Relaxed structures: Immm LiC(011) on P-1 In4Sn3O12(001)

6 cells of LiC(011) on 2 of In4Sn3O12(001), with [11-1] along [110]; the film is strained by +3.1% and −3.9% in the plane and −0.4% along its normal. The learned potential PET-MAD placed the film on the substrate, for up to three pairs of terminations. DFT then relaxed up to 6 Å on each side of the interface, with the rest of the substrate held and the rest of the film rigid, and the same atoms of each slab alone.

The interface (72 C, 32 In, 72 Li, 96 O and 24 Sn atoms), relaxed in r2SCAN+rVV10:
296
Lattice="5.1666 6.1835 0 -7.1886 6.1835 0 0 0 57.6" pbc="T T F"
O -1.73 5.146 6.597
O -2.741 11.33 6.597
O -5.382 6.696 6.852
O 0.795 6.696 6.852
In -3.459 5.996 6.984
In 2.718 5.996 6.984
O -2.271 2.102 7.398
O -3.282 8.286 7.398
Sn 1.921 2.302 7.773
Sn 0.911 8.485 7.773
O -4.709 4.237 7.923
O 1.469 4.237 7.923
In -0.516 5.463 8.214
In -1.526 11.647 8.214
O 0.368 1.51 8.793
O -0.643 7.693 8.793
O -2.88 6.157 9.067
O 3.297 6.157 9.067
Sn -1.524 1.959 9.312
Sn -2.535 8.143 9.312
O -1.188 3.924 9.666
O -2.199 10.108 9.666
O -4.518 8.646 9.773
O 1.659 8.647 9.773
In -3.836 4.613 10.067
In 2.342 4.613 10.067
O -5.666 5.729 10.283
O 0.511 5.729 10.283
In -5.874 7.653 11.135
In 0.303 7.653 11.135
O -0.84 1.75 11.245
O -1.851 7.933 11.245
Sn -0.62 4.428 11.606
Sn -1.631 10.612 11.606
O -2.617 5.096 11.726
O 3.561 5.096 11.726
O 1.222 3.585 11.772
O 0.211 9.768 11.772
O -4.326 7.721 12.724
O 1.852 7.721 12.724
O -6.664 6.21 12.77
O -0.486 6.21 12.77
Sn -2.494 6.873 12.872
Sn 3.684 6.873 12.872
O -1.253 3.447 13.318
O -2.264 9.631 13.318
In -3.426 3.617 13.381
In 2.752 3.617 13.381
O -3.649 5.559 14.152
O 2.529 5.559 14.152
In -5.51 6.755 14.463
In 0.668 6.755 14.463
O 1.407 2.712 14.729
O 0.396 8.895 14.729
O -0.872 1.214 14.798
O -1.883 7.397 14.798
Sn -0.503 3.192 15.238
Sn -1.514 9.376 15.238
O -0.277 5.202 15.617
O -1.288 11.385 15.617
O -2.438 3.563 15.863
O -3.449 9.746 15.863
In -2.633 5.768 16.052
In 3.544 5.768 16.052
O -4.476 7.008 16.371
O 1.701 7.008 16.371
O 0.315 2.927 17.124
O -0.696 9.111 17.124
Sn -4.785 8.856 17.177
Sn 1.392 8.856 17.177
In -5.759 5.586 17.659
In 0.419 5.586 17.659
O -3.869 4.69 17.837
O 2.308 4.69 17.837
O -1.661 6.209 17.841
O 4.517 6.209 17.841
O -2.318 2.848 18.738
O -5.538 7.512 18.734
O 0.64 7.512 18.734
O -3.329 9.031 18.738
In -0.429 1.951 18.915
In -1.44 8.135 18.915
Sn -2.413 4.865 19.397
Sn 3.765 4.865 19.397
O -0.325 4.611 19.45
O -1.336 10.794 19.45
O -2.722 6.713 20.203
O 3.455 6.713 20.203
In -4.565 7.953 20.523
In 1.612 7.953 20.523
O -3.75 3.975 20.711
O 2.428 3.975 20.711
O 0.267 2.336 20.958
O -0.744 8.519 20.958
Sn 0.493 4.346 21.336
Sn -0.518 10.529 21.336
O -1.417 4.826 21.846
O -5.316 6.324 21.776
O 0.862 6.324 21.776
O -2.428 11.009 21.846
In -0.678 0.782 22.111
In -1.689 6.966 22.111
O -3.55 8.162 22.423
O 2.628 8.162 22.423
In -2.761 3.92 23.193
In -3.773 10.104 23.193
O 1.243 4.09 23.257
O 0.232 10.274 23.257
Sn -4.705 6.848 23.702
Sn 1.473 6.848 23.702
O 0.477 1.328 23.804
O -0.534 7.511 23.804
O -2.873 6 23.85
O 3.305 6 23.85
O -1.264 3.968 24.83
O -4.6 8.627 24.839
O 1.599 8.628 24.826
O -2.252 10.116 24.817
Sn 0.57 3.103 24.93
Sn -0.407 9.286 24.94
O -5.351 5.788 25.309
O 0.846 5.855 25.376
In -1.307 6.049 25.437
In 4.813 6.011 25.49
O -0.614 1.793 26.225
O -1.548 7.974 26.268
In -3.406 9.105 26.523
In -2.457 2.928 26.564
O 1.081 3.642 26.849
O 3.449 5.035 26.837
O -2.691 5.151 26.844
O 0.263 9.762 26.853
Sn -4.684 5.578 27.232
Sn 1.547 5.566 27.337
O -4.461 7.586 27.541
O 1.818 7.55 27.642
O -6.601 5.823 27.676
O -0.376 5.996 27.869
In 0.471 1.988 28.089
In -0.523 8.201 28.207
O -2.545 9.323 28.564
O -1.634 3.353 28.704
Sn -2.008 5.268 28.862
Sn -2.822 11.305 29.025
O -4.029 5.478 29.173
O 2.319 5.288 29.256
O -0.82 0.915 29.366
In -3.833 7.817 29.655
In 2.471 7.855 29.757
O 1.407 2.388 29.852
O -1.803 6.949 29.894
O 0.556 8.586 29.899
Li 1.645 4.087 30.528
Li -4.726 4.114 30.734
Li 0.287 1.239 30.959
Li -0.135 7.278 31.032
C -1.978 11.18 31.061
Li -1.218 3.95 31.736
C -1.872 1.844 31.848
C -3.978 8.197 31.82
C -3.117 4.846 31.927
Li -2.376 6.89 31.858
C 0.51 4.975 32.029
C -1.579 11.445 32.216
C -1.082 2.058 32.79
C 1.426 5.257 32.829
C -0.905 7.882 32.833
C 0.057 8.663 32.914
C -2.638 5.134 33.042
C -4.354 8.35 32.991
Li -4.754 6.065 33.228
Li 3.39 6.1 33.212
Li -2.279 9.402 33.183
Li -3.251 3.073 33.374
Li 0.911 3.055 33.4
Li -0.701 5.981 33.551
Li -0.97 2.229 35.034
Li 1.65 5.334 35.045
Li 0.02 8.399 35.041
Li -1.448 11.506 35.038
Li -2.522 5.304 35.14
Li -4.073 8.43 35.08
C -3.11 3.084 35.541
C -4.655 6.205 35.53
C 3.659 6.224 35.467
C -2.103 9.396 35.524
C 0.959 3.136 35.563
C -0.585 6.156 35.609
C -2.355 3.486 36.452
C 1.763 3.486 36.452
C -3.89 6.578 36.452
C 0.228 6.578 36.452
C 4.347 6.578 36.452
C -1.307 9.67 36.452
Li -4.46 4.359 36.914
Li -0.341 4.359 36.914
Li -5.995 7.451 36.914
Li -1.876 7.451 36.914
Li 2.242 7.451 36.914
Li -3.411 10.543 36.914
Li -0.553 0.494 38.621
Li -2.088 3.586 38.621
Li 2.031 3.586 38.621
Li -3.623 6.677 38.621
Li 0.496 6.677 38.621
Li -1.039 9.769 38.621
C -4.194 4.462 39.082
C -0.076 4.462 39.082
C -5.73 7.554 39.082
C -1.611 7.554 39.082
C 2.507 7.554 39.082
C -3.146 10.645 39.082
C -1.928 1.783 40.009
C -3.464 4.875 40.009
C 0.655 4.875 40.009
C -4.999 7.967 40.009
C -0.88 7.967 40.009
C -2.415 11.058 40.009
Li 0.085 2.656 40.471
Li -5.568 5.748 40.471
Li -1.45 5.748 40.471
Li 2.669 5.748 40.471
Li -2.985 8.839 40.471
Li 1.134 8.839 40.471
Li -1.661 1.883 42.178
Li -3.196 4.974 42.178
Li 0.922 4.974 42.178
Li -4.731 8.066 42.178
Li -0.613 8.066 42.178
Li -2.148 11.158 42.178
C 0.351 2.759 42.639
C -5.303 5.85 42.639
C -1.185 5.85 42.639
C 2.934 5.85 42.639
C -2.72 8.942 42.639
C 1.399 8.942 42.639
C -3.037 3.172 43.567
C 1.082 3.172 43.567
C -4.572 6.263 43.567
C -0.453 6.263 43.567
C 3.665 6.263 43.567
C -1.989 9.355 43.567
Li 0.512 0.953 44.029
Li -1.023 4.045 44.029
Li 3.096 4.045 44.029
Li -2.558 7.136 44.029
Li 1.56 7.136 44.029
Li 0.025 10.228 44.029
Li -2.769 3.271 45.736
Li 1.349 3.271 45.736
Li -4.304 6.363 45.736
Li -0.186 6.363 45.736
Li 3.933 6.363 45.736
Li -1.721 9.455 45.736
C 0.777 1.056 46.197
C -0.758 4.147 46.197
C 3.361 4.147 46.197
C -2.293 7.239 46.197
C 1.825 7.239 46.197
C 0.29 10.331 46.197
C -4.091 4.512 47.094
C 0.028 4.512 47.094
C -5.626 7.604 47.094
C -1.507 7.604 47.094
C 2.611 7.604 47.094
C -3.042 10.696 47.094
Li -0.58 2.315 47.575
Li -6.234 5.407 47.575
Li -2.115 5.407 47.575
Li 2.003 5.407 47.575
Li -3.651 8.498 47.575
Li 0.468 8.498 47.575
Li -3.862 4.622 49.286
Li 0.257 4.622 49.286
Li -5.397 7.714 49.286
Li -1.278 7.714 49.286
Li 2.84 7.714 49.286
Li -2.814 10.806 49.286
C -0.359 2.429 49.769
C -6.012 5.521 49.769
C -1.894 5.521 49.769
C 2.224 5.521 49.769
C -3.429 8.612 49.769
C 0.689 8.612 49.769
C 0.483 2.793 50.615
C -5.171 5.884 50.615
C -1.052 5.885 50.615
C 3.066 5.885 50.615
C -2.587 8.976 50.615
C 1.531 8.976 50.615
Li -0.187 0.586 50.996
Li -1.722 3.677 50.996
Li 2.397 3.677 50.996
Li -3.257 6.769 50.996
Li 0.861 6.769 50.996
Li -0.674 9.861 50.996

The strained slab of Immm LiC(011) alone (72 C and 72 Li atoms), relaxed in r2SCAN+rVV10:
144
Lattice="5.1666 6.1835 0 -7.1886 6.1835 0 0 0 33.6" pbc="T T F"
Li 0.126 0.815 7.116
Li -1.41 3.907 7.116
Li 2.709 3.907 7.116
Li -2.945 6.998 7.116
Li 1.174 6.998 7.117
Li -0.361 10.09 7.116
C -3.621 4.786 7.508
C 0.497 4.786 7.508
C -5.157 7.878 7.508
C -1.039 7.878 7.508
C 3.08 7.878 7.508
C -2.573 10.97 7.508
C -1.237 2.065 8.348
C -2.772 5.157 8.348
C 1.346 5.157 8.348
C -4.307 8.249 8.348
C -0.189 8.249 8.348
C -1.724 11.34 8.348
Li -3.405 2.96 8.845
Li 0.714 2.96 8.845
Li -4.94 6.052 8.845
Li -0.822 6.052 8.845
Li 3.297 6.052 8.845
Li -2.357 9.144 8.845
Li -1.026 2.167 10.538
Li -2.561 5.259 10.538
Li 1.558 5.259 10.538
Li -4.096 8.351 10.538
Li 0.022 8.351 10.538
Li -1.513 11.443 10.538
C -3.167 3.064 11.016
C 0.951 3.064 11.016
C -4.702 6.156 11.016
C -0.584 6.156 11.016
C 3.535 6.156 11.016
C -2.119 9.247 11.016
C -2.39 3.428 11.925
C 1.728 3.428 11.925
C -3.925 6.52 11.925
C 0.193 6.52 11.925
C 4.312 6.52 11.925
C -1.342 9.611 11.925
Li -4.494 4.301 12.387
Li -0.376 4.301 12.387
Li -6.029 7.393 12.387
Li -1.911 7.393 12.387
Li 2.207 7.393 12.387
Li -3.446 10.484 12.387
Li -2.122 3.527 14.094
Li 1.996 3.527 14.094
Li -3.658 6.619 14.094
Li 0.461 6.619 14.094
Li 4.579 6.619 14.094
Li -1.074 9.711 14.094
C -4.229 4.404 14.556
C -0.111 4.404 14.556
C -5.764 7.495 14.556
C -1.646 7.495 14.556
C 2.472 7.495 14.556
C -3.181 10.587 14.556
C -1.963 1.725 15.482
C -3.498 4.817 15.482
C 0.62 4.817 15.482
C -5.033 7.908 15.482
C -0.915 7.908 15.482
C -2.45 11 15.482
Li 0.051 2.598 15.945
Li -5.603 5.689 15.945
Li -1.484 5.689 15.945
Li 2.634 5.689 15.945
Li -3.019 8.781 15.945
Li 1.099 8.781 15.945
Li -1.696 1.824 17.652
Li -3.231 4.916 17.652
Li 0.888 4.916 17.652
Li -4.766 8.008 17.652
Li -0.648 8.008 17.652
Li -2.183 11.1 17.652
C 0.316 2.7 18.113
C -5.338 5.792 18.113
C -1.219 5.792 18.113
C 2.899 5.792 18.113
C -2.754 8.884 18.113
C 1.364 8.884 18.113
C -3.072 3.113 19.04
C 1.047 3.113 19.04
C -4.607 6.205 19.04
C -0.488 6.205 19.04
C 3.63 6.205 19.04
C -2.023 9.297 19.04
Li 0.477 0.895 19.502
Li -1.058 3.986 19.502
Li 3.061 3.986 19.502
Li -2.593 7.078 19.502
Li 1.526 7.078 19.502
Li -0.009 10.17 19.502
Li -2.804 3.213 21.209
Li 1.314 3.213 21.209
Li -4.339 6.305 21.209
Li -0.221 6.305 21.209
Li 3.898 6.305 21.209
Li -1.756 9.396 21.209
C 0.743 0.997 21.671
C -0.793 4.089 21.671
C 3.326 4.089 21.671
C -2.328 7.181 21.671
C 1.791 7.181 21.671
C 0.256 10.273 21.671
C -4.125 4.454 22.568
C -0.007 4.454 22.568
C -5.66 7.546 22.568
C -1.542 7.546 22.568
C 2.576 7.546 22.568
C -3.077 10.637 22.568
Li -0.615 2.257 23.049
Li -2.15 5.348 23.049
Li 1.968 5.348 23.049
Li -3.685 8.44 23.049
Li 0.433 8.44 23.049
Li -1.102 11.532 23.049
Li -3.897 4.564 24.759
Li 0.222 4.564 24.759
Li -5.432 7.656 24.759
Li -1.313 7.656 24.759
Li 2.805 7.656 24.759
Li -2.848 10.748 24.759
C -0.394 2.371 25.242
C -6.047 5.462 25.242
C -1.929 5.462 25.242
C 2.19 5.462 25.242
C -3.464 8.554 25.242
C 0.655 8.554 25.242
C 0.448 2.734 26.088
C -5.205 5.826 26.088
C -1.087 5.826 26.088
C 3.031 5.826 26.088
C -2.622 8.918 26.088
C 1.496 8.918 26.088
Li -0.222 0.527 26.47
Li -1.757 3.619 26.47
Li 2.362 3.619 26.47
Li -3.292 6.711 26.47
Li 0.827 6.711 26.47
Li -0.708 9.803 26.47

The interface (72 C, 32 In, 72 Li, 96 O and 24 Sn atoms), relaxed in r2SCAN+rVV10:
296
Lattice="5.1666 6.1835 0 -7.1886 6.1835 0 0 0 57.6" pbc="T T F"
O -6.968 6.441 6.685
O -0.79 6.442 6.685
O -4.301 7.819 6.816
O 1.877 7.819 6.816
Sn -2.446 7.242 7.219
Sn 3.732 7.242 7.219
O -1.175 3.173 7.416
O -2.186 9.357 7.416
In -3.239 3.551 7.723
In 2.939 3.552 7.723
O -3.585 5.561 8.025
O 2.593 5.561 8.025
In -5.605 6.718 8.259
In 0.573 6.718 8.259
O 1.408 2.676 8.817
O 0.397 8.859 8.817
O -0.877 1.22 9.187
O -1.887 7.404 9.187
Sn -0.455 3.22 9.348
Sn -1.466 9.403 9.348
O -0.201 5.202 9.586
O -1.212 11.386 9.586
O -2.459 3.621 9.906
O -3.47 9.805 9.906
In -2.764 5.779 10.166
In 3.414 5.779 10.166
O -4.552 6.997 10.355
O 1.626 6.997 10.355
O 0.324 3.021 11.238
Sn -4.796 8.829 11.226
Sn 1.382 8.829 11.226
O -0.687 9.204 11.238
In -5.782 5.579 11.666
In 0.395 5.579 11.666
O -3.869 4.69 11.879
O 2.308 4.69 11.879
O -1.661 6.209 11.883
O 4.517 6.209 11.883
O -2.318 2.848 12.78
O -5.538 7.512 12.776
O 0.64 7.512 12.776
O -3.329 9.031 12.78
In -0.429 1.951 12.957
In -1.44 8.135 12.957
Sn -2.413 4.865 13.44
Sn 3.765 4.865 13.44
O -0.325 4.611 13.493
O -1.336 10.794 13.493
O -2.722 6.713 14.246
O 3.455 6.713 14.246
In -4.565 7.953 14.565
In 1.612 7.953 14.565
O -3.75 3.975 14.754
O 2.428 3.975 14.754
O 0.267 2.336 15
O -0.744 8.519 15
Sn 0.493 4.346 15.379
Sn -0.518 10.529 15.379
O -5.316 6.324 15.819
O 0.862 6.324 15.819
O -1.417 4.826 15.888
O -2.428 11.009 15.888
In -0.678 0.782 16.153
In -1.689 6.966 16.153
O -3.55 8.162 16.465
O 2.628 8.162 16.465
In -2.761 3.92 17.236
In -3.773 10.104 17.236
O 1.243 4.09 17.299
O 0.232 10.274 17.299
Sn -4.705 6.848 17.745
Sn 1.473 6.848 17.745
O 0.477 1.328 17.847
O -0.534 7.511 17.847
O -2.873 6 17.893
O 3.305 6 17.893
O -1.232 3.953 18.845
O -2.243 10.136 18.845
O -4.581 8.625 18.891
O 1.596 8.625 18.891
Sn 0.6 3.104 18.993
Sn -0.411 9.287 18.993
O -5.347 5.862 19.438
O 0.83 5.862 19.438
In -1.343 6.032 19.502
In 4.834 6.032 19.502
O -0.555 1.79 20.272
O -1.566 7.974 20.272
In -2.416 2.986 20.584
In -3.427 9.17 20.584
O -2.688 5.126 20.849
O 3.49 5.126 20.849
O 1.211 3.628 20.919
O 0.2 9.812 20.919
Sn -4.597 5.607 21.359
Sn 1.58 5.607 21.359
O -4.371 7.616 21.737
O 1.806 7.616 21.737
O -6.532 5.978 21.984
O -0.355 5.978 21.984
In 0.461 1.999 22.173
In -0.55 8.183 22.173
O -1.382 3.239 22.492
O -2.393 9.423 22.492
O -3.78 5.342 23.245
O 2.398 5.342 23.245
Sn -1.692 5.087 23.298
Sn -2.703 11.271 23.298
In -3.676 8.001 23.78
In 2.502 8.001 23.78
O -0.776 0.921 23.957
O 1.433 2.44 23.961
O -1.787 7.104 23.957
O 0.422 8.623 23.961
O -2.449 3.745 24.829
O -0.226 5.219 24.857
O -3.448 9.944 24.853
O -1.262 11.447 24.862
In -4.531 4.363 25.009
In 1.686 4.37 25.055
Sn 0.674 1.109 25.48
O 1.796 6.903 25.451
O -4.473 7.047 25.586
Sn -0.315 7.247 25.551
O -0.639 9.131 26.314
O 0.441 2.913 26.411
In -1.4 4.189 26.58
In -2.443 10.372 26.65
O -1.733 6.318 26.735
O 4.566 6.395 26.901
O -3.927 4.791 27.036
O 2.373 4.729 27.136
Sn -3.607 6.737 27.445
Sn 2.551 6.741 27.356
O -2.374 2.582 27.588
O 0.591 7.065 27.689
O -3.229 8.715 27.688
In 0.491 9.353 28.134
O -5.419 7.165 28.228
In 1.509 3.141 28.34
O -0.614 4.321 28.625
O -1.614 10.593 28.748
In 0.07 0.211 29.24
In -0.589 6.301 29.278
O -2.735 6.741 29.393
O 3.109 6.88 29.355
Sn -1.739 2.813 29.597
O -0.611 8.366 29.613
Sn -2.547 8.905 29.654
O -3.571 3.65 29.849
O 0.214 2.22 29.964
O 2.82 3.488 29.981
Li -3.289 5.37 30.508
Li 2.562 5.063 31.097
Li -5.141 8.358 31.062
Li 0.551 8.537 31.097
Li -0.726 10.963 31.225
C 0.217 6.157 31.371
C 4.804 6.017 31.564
C -1.936 3.131 31.772
C -1.844 9.141 31.8
Li -0.235 2.01 31.884
C -4.474 6.005 32.023
C 0.57 6.45 32.533
C 4.441 6.286 32.726
C -1.045 9.385 32.73
C 2.192 3.705 32.822
C -3.622 6.397 32.845
C 1.317 2.827 32.904
C -2.192 3.281 32.976
Li -0.116 4.371 33.233
Li -1.666 7.237 33.208
Li 2.54 7.255 33.321
Li -3.077 10.418 33.3
Li -4.163 4.198 33.379
Li -5.79 7.002 33.431
Li 0.635 6.49 34.916
Li 2.137 3.356 34.997
Li -3.438 6.502 35.019
Li 4.657 6.46 35.011
Li -0.899 9.546 34.986
Li -1.967 3.406 35.064
C -1.459 7.377 35.432
C -4.136 4.277 35.513
C -0.014 4.353 35.479
C -5.666 7.297 35.538
C 2.583 7.359 35.499
C -3.024 10.438 35.467
C -3.337 4.639 36.402
C 0.781 4.639 36.402
C -4.872 7.731 36.402
C -0.754 7.731 36.402
C 3.365 7.731 36.402
C -2.289 10.823 36.402
Li 0.212 2.42 36.864
Li -5.442 5.512 36.864
Li -1.323 5.512 36.864
Li 2.795 5.512 36.864
Li -2.858 8.604 36.864
Li 1.26 8.604 36.864
Li -1.534 1.647 38.571
Li -3.07 4.739 38.571
Li 1.049 4.739 38.571
Li -4.605 7.831 38.571
Li -0.486 7.831 38.571
Li -2.021 10.922 38.571
C 0.477 2.523 39.032
C -5.176 5.615 39.032
C -1.058 5.615 39.032
C 3.06 5.615 39.032
C -2.593 8.707 39.032
C 1.525 8.707 39.032
C -2.91 2.936 39.959
C 1.208 2.936 39.959
C -4.445 6.028 39.959
C -0.327 6.028 39.959
C 3.791 6.028 39.959
C -1.862 9.12 39.959
Li -0.896 3.809 40.422
Li -6.55 6.901 40.422
Li -2.432 6.901 40.422
Li 1.687 6.901 40.422
Li -3.967 9.993 40.422
Li 0.152 9.993 40.422
Li -2.643 3.036 42.129
Li 1.476 3.036 42.129
Li -4.178 6.128 42.129
Li -0.06 6.128 42.129
Li 4.059 6.128 42.129
Li -1.595 9.219 42.129
C -0.631 3.912 42.59
C -6.285 7.004 42.59
C -2.166 7.004 42.59
C 1.952 7.004 42.59
C -3.702 10.095 42.59
C 0.417 10.095 42.59
C -4.019 4.325 43.517
C 0.1 4.325 43.517
C -5.554 7.417 43.517
C -1.435 7.417 43.517
C 2.683 7.417 43.517
C -2.971 10.508 43.517
Li -0.47 2.106 43.979
Li -2.005 5.198 43.979
Li 2.114 5.198 43.979
Li -3.54 8.29 43.979
Li 0.579 8.29 43.979
Li -0.956 11.381 43.979
Li -3.751 4.424 45.686
Li 0.367 4.424 45.686
Li -5.286 7.516 45.686
Li -1.168 7.516 45.686
Li 2.95 7.516 45.686
Li -2.703 10.608 45.686
C -0.205 2.209 46.147
C -5.858 5.301 46.147
C -1.74 5.301 46.147
C 2.379 5.301 46.147
C -3.275 8.392 46.147
C 0.844 8.392 46.147
C 0.581 2.574 47.045
C -5.072 5.665 47.045
C -0.954 5.665 47.045
C 3.164 5.665 47.045
C -2.489 8.757 47.045
C 1.629 8.757 47.045
Li -0.027 0.376 47.525
Li -1.562 3.468 47.525
Li 2.556 3.468 47.525
Li -3.097 6.56 47.525
Li 1.021 6.56 47.525
Li -0.514 9.652 47.525
Li 0.81 2.684 49.236
Li -4.844 5.776 49.236
Li -0.725 5.776 49.236
Li 3.393 5.776 49.236
Li -2.26 8.867 49.236
Li 1.858 8.867 49.236
C 0.194 0.49 49.719
C -1.341 3.582 49.719
C 2.778 3.582 49.719
C -2.876 6.674 49.719
C 1.243 6.674 49.719
C -0.293 9.765 49.719
C -0.499 3.946 50.565
C -6.153 7.038 50.565
C -2.034 7.038 50.565
C 2.084 7.038 50.565
C -3.569 10.129 50.565
C 0.549 10.129 50.565
Li -1.169 1.739 50.946
Li -2.704 4.831 50.946
Li 1.415 4.831 50.946
Li -4.239 7.922 50.946
Li -0.12 7.922 50.946
Li -1.656 11.014 50.946
